Relaxed surfaces of TaPt4 (I4/m)

Miller indices refer to the conventional cell with roughly a = 6.3 Å, c = 4.0 Å. A slab's termination, or an adsorbate's site, needn't be the most stable one. Unless it was free, the lattice is the bulk crystal's, which may come from another functional.

A (121) slab (24 Pt and 6 Ta atoms), relaxed in r2SCAN:
30
Lattice="4.8685 0 0 2.3731 6.9914 0 0 0 26.3876" pbc="T T F"
Pt 3.14 5.64 7.41
Pt 3.275 0.016 7.45
Pt 0.81 1.406 7.508
Pt 3.245 2.872 7.504
Ta 5.646 4.246 7.66
Ta 4.867 0.022 9.713
Pt 4.829 5.621 9.73
Pt 2.419 1.387 9.793
Pt 4.889 2.794 9.805
Pt 2.402 4.228 9.754
Pt 4.026 1.368 12.024
Pt 6.456 5.547 12.035
Pt 3.952 6.962 12.046
Ta 1.587 2.765 12.064
Pt 3.99 4.148 12.082
Pt 0.794 1.342 14.341
Pt 5.624 4.156 14.306
Ta 3.159 5.539 14.324
Pt 3.158 2.757 14.352
Pt 5.589 6.936 14.364
Pt 2.344 4.076 16.634
Pt 4.725 5.51 16.583
Pt 7.196 6.917 16.594
Ta 2.374 1.291 16.675
Pt 4.785 2.683 16.658
Ta 3.969 4.058 18.728
Pt 3.966 1.297 18.937
Pt 6.37 5.432 18.883
Pt 3.936 6.898 18.879
Pt 1.606 2.664 18.977

A (301) slab (24 Pt and 6 Ta atoms), relaxed in r2SCAN:
30
Lattice="6.301 0 0 3.1505 6.6772 0 0 0 25.6001" pbc="T T F"
Pt 3.646 2.269 7.614
Pt 8.089 4.383 7.913
Ta 6.332 6.428 8.428
Pt 1.215 1.78 8.519
Pt 5.626 3.803 8.915
Pt 3.798 5.806 9.121
Pt 5.125 1.135 9.624
Ta 3.126 3.239 10.001
Pt 7.631 5.275 10.441
Pt 2.483 0.609 10.744
Pt 6.941 2.615 11.2
Pt 5.008 4.66 11.49
Ta 6.296 0.005 11.899
Pt 4.423 2.042 12.21
Pt 2.52 4.051 12.591
Pt 6.931 6.087 13.009
Pt 1.878 1.418 13.39
Ta 6.306 3.456 13.701
Pt 4.444 5.477 14.11
Pt 5.66 0.845 14.4
Pt 3.818 2.852 14.856
Pt 8.121 4.863 15.159
Ta 3.175 0.222 15.599
Pt 1.176 2.325 15.976
Pt 5.654 4.332 16.48
Pt 3.826 6.335 16.685
Pt 5.086 1.681 17.081
Ta 3.12 3.71 17.172
Pt 7.663 5.754 17.688
Pt 2.655 1.192 17.986

A (110) slab (16 Pt and 4 Ta atoms), relaxed in r2SCAN:
20
Lattice="3.9248 0 0 1.9624 4.4555 0 0 0 31.8158" pbc="T T F"
Pt 3.925 0.86 7.623
Pt 1.962 2.737 8.38
Ta 1.962 0 9.21
Pt 3.925 1.83 10.132
Pt 1.962 3.6 11.043
Pt 1.962 0.853 11.886
Pt 3.925 2.656 12.804
Ta 1.962 4.45 13.687
Pt 1.962 1.755 14.535
Pt 3.925 3.582 15.437
Pt 3.925 0.873 16.379
Pt 1.962 2.701 17.28
Ta 1.962 0.006 18.129
Pt 3.925 1.799 19.012
Pt 1.962 3.603 19.93
Pt 1.962 0.855 20.773
Pt 3.925 2.626 21.684
Ta 0 0 22.606
Pt 1.962 1.718 23.436
Pt 3.925 3.596 24.193

A (231) slab (28 Pt and 7 Ta atoms), relaxed in r2SCAN:
35
Lattice="4.8685 0 0 -0.9134 10.0242 0 0 0 25.7516" pbc="T T F"
Pt 4.145 2.917 7.557
Pt 1.61 1.624 7.808
Ta 4.072 0.396 8.317
Pt 0.738 8.994 8.467
Pt 3.173 7.641 8.772
Pt 0.757 6.291 9.05
Pt 3.117 4.949 9.258
Ta 0.793 3.595 9.64
Pt 3.216 2.27 10.014
Pt 0.799 0.861 10.361
Pt 2.363 9.518 10.705
Pt -0.115 8.136 11.014
Ta 2.339 6.774 11.253
Pt -0.07 5.437 11.557
Pt 2.373 4.115 11.912
Pt 0.031 2.733 12.226
Pt 2.448 1.384 12.596
Ta 0 0 12.876
Pt 1.507 8.64 13.156
Pt 3.924 7.291 13.525
Pt 1.582 5.909 13.84
Pt 4.025 4.587 14.195
Ta 1.617 3.25 14.499
Pt 4.07 1.888 14.738
Pt 1.592 0.506 15.047
Pt 3.156 9.164 15.391
Pt 0.739 7.754 15.738
Ta 3.162 6.43 16.112
Pt 0.838 5.076 16.494
Pt 3.198 3.733 16.701
Pt 0.782 2.383 16.98
Pt 3.217 1.031 17.285
Ta -0.117 9.628 17.435
Pt 2.345 8.4 17.943
Pt -0.19 7.107 18.195

A (112) slab (24 Pt and 6 Ta atoms), relaxed in r2SCAN:
30
Lattice="4.8685 0 0 0 8.9109 0 0 0 25.3104" pbc="T T F"
Pt 4.077 8.146 7.67
Pt 4.779 1.845 7.902
Ta 0.749 4.395 8.425
Pt 1.609 7.061 8.476
Pt 2.34 0.906 8.92
Pt 3.158 3.567 9.08
Pt 4.084 6.159 9.527
Ta 0.011 0.002 9.963
Pt 0.772 2.703 10.372
Pt 1.689 5.352 10.646
Pt 2.467 8.037 11.059
Pt 3.27 1.746 11.419
Ta 4.064 4.473 11.795
Pt 0.004 7.115 12.084
Pt 0.812 0.842 12.496
Pt 1.683 3.613 12.814
Pt 2.491 6.251 13.226
Ta 3.3 8.893 13.516
Pt 4.094 2.71 13.892
Pt 0.028 5.329 14.251
Pt 0.806 8.014 14.664
Pt 1.723 1.753 14.938
Ta 2.485 4.454 15.347
Pt 3.28 7.207 15.784
Pt 4.206 0.889 16.23
Pt 0.156 3.549 16.39
Pt 0.887 6.306 16.835
Ta 1.746 0.061 16.885
Pt 2.584 2.61 17.409
Pt 3.287 5.221 17.64

A (310) slab (24 Pt and 6 Ta atoms), relaxed in r2SCAN:
30
Lattice="3.9248 0 0 1.9624 9.9627 0 0 0 24.9009" pbc="T T F"
Pt 3.925 4.007 7.517
Pt 1.962 6.125 7.459
Pt 1.962 9.802 7.459
Pt 1.962 1.973 7.587
Ta 3.925 7.998 7.659
Pt 3.925 1.959 9.449
Ta 1.962 3.993 9.373
Pt 3.925 5.953 9.431
Pt 1.962 8.009 9.466
Pt 3.925 9.934 9.525
Pt 1.962 2.023 11.398
Pt 3.925 4.001 11.425
Ta 3.925 0.026 11.506
Pt 1.962 5.931 11.487
Pt 3.925 7.981 11.486
Pt 1.962 0.046 13.414
Ta 3.925 5.952 13.395
Pt 1.962 7.959 13.415
Pt 3.925 1.977 13.476
Pt 1.962 3.955 13.503
Pt 1.962 6.006 15.376
Pt 3.925 7.931 15.435
Pt 3.925 0.025 15.47
Ta 1.962 1.984 15.527
Pt 3.925 4.019 15.452
Ta 1.962 7.942 17.242
Pt 1.962 4.005 17.314
Pt 3.925 1.971 17.384
Pt 3.925 6.138 17.442
Pt 3.925 9.815 17.441

A (411) slab (32 Pt and 8 Ta atoms), relaxed in r2SCAN:
40
Lattice="7.3832 0 0 -0.4409 7.4103 0 0 0 27.111" pbc="T T F"
Pt 6.901 2.98 7.635
Pt 4.21 2.409 8.185
Ta 1.574 1.789 8.841
Pt 3.712 5 8.966
Pt 6.294 0.939 9.151
Pt 0.986 4.296 9.476
Pt 3.68 0.185 9.691
Ta 5.794 3.626 10.023
Pt 0.635 6.941 10.141
Pt 3.125 2.891 10.618
Pt 5.431 6.247 10.76
Pt 0.486 2.114 11.181
Ta 2.679 5.517 11.395
Pt 5.281 1.493 11.768
Pt 0.054 4.864 11.982
Pt 2.636 0.708 12.28
Pt 4.777 4.103 12.504
Ta 6.926 7.383 12.844
Pt 2.149 3.355 13.18
Pt 4.323 6.694 13.359
Pt 6.873 2.609 13.752
Pt 1.664 5.948 13.931
Ta 4.269 1.919 14.267
Pt 6.419 5.2 14.607
Pt 1.618 1.184 14.831
Pt 3.758 4.439 15.129
Pt 6.355 0.4 15.343
Ta 1.134 3.786 15.716
Pt 3.327 7.189 15.93
Pt 5.765 3.056 16.351
Pt 0.688 6.412 16.493
Pt 3.177 2.362 16.97
Ta 5.402 5.676 17.088
Pt 0.574 1.707 17.42
Pt 2.826 5.007 17.635
Pt 5.342 0.953 17.96
Pt 0.1 4.302 18.145
Ta 2.68 0.103 18.27
Pt -0.398 6.894 18.926
Pt 4.295 6.323 19.476

A (141) slab (32 Pt and 8 Ta atoms), relaxed in r2SCAN:
40
Lattice="7.3832 0 0 0.4409 7.4103 0 0 0 26.5301" pbc="T T F"
Pt 0.958 2.227 7.631
Pt 6.694 4.261 8.074
Ta 5.816 1.832 8.586
Pt 5.246 6.493 8.671
Pt 4.029 3.971 8.783
Pt 3.236 1.328 8.967
Pt 2.623 6.215 9.427
Ta 1.549 3.648 9.693
Pt 0.536 0.993 10.018
Pt 7.376 5.852 10.253
Pt 6.287 3.322 10.622
Pt 5.309 0.646 10.893
Ta 4.649 5.519 11.093
Pt 3.642 2.915 11.358
Pt 2.639 0.323 11.769
Pt 2.046 5.188 11.954
Pt 1.065 2.582 12.242
Ta 0.446 7.406 12.579
Pt 6.794 4.866 12.89
Pt 5.772 2.257 13.148
Pt 5.182 7.046 13.382
Pt 4.16 4.437 13.64
Ta 3.125 1.897 13.951
Pt 2.506 6.721 14.288
Pt 1.525 4.115 14.576
Pt 0.491 1.57 14.761
Pt 7.311 6.388 15.172
Ta 6.305 3.784 15.437
Pt 5.204 1.247 15.638
Pt 4.667 5.981 15.908
Pt 3.578 3.451 16.277
Pt 2.593 0.9 16.512
Ta 2.022 5.654 16.837
Pt 0.948 3.088 17.103
Pt 7.277 0.565 17.563
Pt 6.925 5.332 17.747
Ta 4.696 0.06 17.944
Pt 5.707 2.81 17.859
Pt 4.26 5.042 18.456
Pt 2.612 7.076 18.899

A (210) slab (32 Pt and 8 Ta atoms), relaxed in r2SCAN:
40
Lattice="3.9248 0 0 0 14.0894 0 0 0 25.8597" pbc="T T F"
Pt 0 13.057 7.592
Pt 1.962 1.067 7.727
Ta 0 2.845 8.195
Pt 1.962 4.668 8.264
Pt 0 6.745 8.691
Pt 1.962 8.741 8.924
Pt 0 10.79 9.072
Ta 1.962 12.688 9.37
Pt 0 0.618 9.705
Pt 1.962 2.624 10.009
Pt 0 4.509 10.334
Pt 1.962 6.467 10.553
Ta 0 8.492 10.76
Pt 1.962 10.455 11.021
Pt 0 12.414 11.358
Pt 1.962 0.226 11.68
Pt 0 2.277 11.989
Ta 1.962 4.258 12.29
Pt 0 6.268 12.501
Pt 1.962 8.224 12.778
Pt 0 10.092 13.082
Pt 1.962 12.048 13.359
Ta 0 14.059 13.57
Pt 1.962 1.95 13.871
Pt 0 4.001 14.179
Pt 1.962 5.902 14.502
Pt 0 7.861 14.838
Ta 1.962 9.824 15.1
Pt 0 11.849 15.306
Pt 1.962 13.807 15.526
Pt 0 1.602 15.851
Pt 1.962 3.609 16.155
Ta 0 5.628 16.49
Pt 1.962 7.526 16.787
Pt 0 9.575 16.936
Pt 1.962 11.571 17.169
Pt 0 13.648 17.595
Ta 1.962 1.382 17.664
Pt 0 3.16 18.133
Pt 1.962 5.259 18.268

A (132) slab (32 Pt and 8 Ta atoms), relaxed in r2SCAN:
40
Lattice="4.8685 0 0 -1.7044 11.446 0 0 0 25.7993" pbc="T T F"
Pt 0.763 2.019 7.527
Pt 3.248 3.368 7.804
Ta 0.793 4.586 8.231
Pt 3.12 6.045 8.248
Pt 0.764 7.335 8.55
Pt 3.18 8.679 8.866
Pt 0.748 10.038 9.162
Ta 0.015 0.009 9.498
Pt 2.468 1.275 9.475
Pt 0.011 2.69 10.019
Pt 2.397 4.103 10.281
Pt -0.044 5.511 10.52
Ta 2.36 6.886 10.778
Pt -0.096 8.221 11.118
Pt 2.385 9.59 11.402
Pt -0.107 11.021 11.628
Pt 4.017 0.889 11.865
Ta 1.591 2.279 12.214
Pt 4.02 3.609 12.519
Pt 1.605 4.982 12.768
Pt -0.936 6.377 13.031
Pt 1.518 7.75 13.28
Ta -0.922 9.08 13.585
Pt 1.52 10.47 13.934
Pt 0.775 0.338 14.171
Pt 3.152 1.769 14.397
Pt 0.765 3.138 14.681
Ta 3.177 4.473 15.021
Pt 0.713 5.847 15.279
Pt 3.14 7.256 15.518
Pt 0.657 8.669 15.78
Pt 3.069 10.084 16.324
Ta 0.653 11.35 16.302
Pt -0.08 1.321 16.637
Pt 2.358 2.679 16.933
Pt -0.095 4.024 17.249
Pt 2.417 5.313 17.551
Ta -0.125 6.772 17.568
Pt 2.289 7.99 17.996
Pt -0.095 9.339 18.272

A (001) slab (24 Pt and 6 Ta atoms), relaxed in r2SCAN:
30
Lattice="6.301 0 0 0 6.301 0 0 0 24.7121" pbc="T T F"
Pt 2.462 1.258 7.491
Pt 5.043 2.462 7.491
Pt 1.258 3.839 7.491
Pt 3.839 5.043 7.491
Ta 0 0 7.672
Pt 4.417 0.599 9.415
Pt 0.599 1.884 9.415
Ta 3.15 3.15 9.368
Pt 5.702 4.417 9.415
Pt 1.884 5.702 9.415
Ta 0 0 11.423
Pt 2.505 1.296 11.366
Pt 5.005 2.505 11.366
Pt 1.296 3.796 11.366
Pt 3.796 5.005 11.366
Pt 4.446 0.646 13.346
Pt 0.646 1.855 13.346
Ta 3.15 3.15 13.29
Pt 5.655 4.446 13.346
Pt 1.855 5.655 13.346
Ta 0 0 15.344
Pt 2.552 1.267 15.297
Pt 5.034 2.552 15.297
Pt 1.267 3.749 15.297
Pt 3.749 5.034 15.297
Ta 3.15 3.15 17.04
Pt 4.409 0.688 17.221
Pt 0.688 1.892 17.221
Pt 5.613 4.409 17.221
Pt 1.892 5.613 17.221
